Relaxed crystal structures

AgCu2AsTe4 (I-42m), relaxed in r2SCAN+rVV10:
{"group": "I-42m", "cell": {"a": 6.131, "c": 11.72}, "sites": [["Ag", "2a", 0, 0, 0], ["Cu", "4d", 0, 0.5, 0.25], ["As", "2b", 0, 0, 0.5], ["Te", "8i", 0.243, 0.243, 0.3622]]}

AgCu2AsTe4 (I-4), relaxed in r2SCAN+rVV10:
{"group": "I-4", "cell": {"a": 6.066, "c": 12.02}, "sites": [["Cu", "2a", 0, 0, 0], ["As", "2b", 0, 0, 0.5], ["Ag", "2c", 0, 0.5, 0.25], ["Cu", "2d", 0, 0.5, 0.75], ["Te", "8g", 0.273, 0.2464, 0.3744]]}
